Relaxed crystal structures

LuTa7O19 (P-6c2), relaxed in r2SCAN:
{"group": "P-6c2", "cell": {"a": 6.202, "c": 19.881}, "sites": [["Lu", "2a", 0, 0, 0], ["Ta", "2c", "1/3", "2/3", 0], ["Ta", "12l", 0.0268, 0.333, 0.1556], ["O", "4g", 0, 0, 0.1314], ["O", "4h", "1/3", "2/3", 0.1654], ["O", "6k", 0.0457, 0.2909, 0.25], ["O", "12l", 0.0963, 0.3742, 0.0554], ["O", "12l", 0.4206, 0.0869, 0.6531]]}
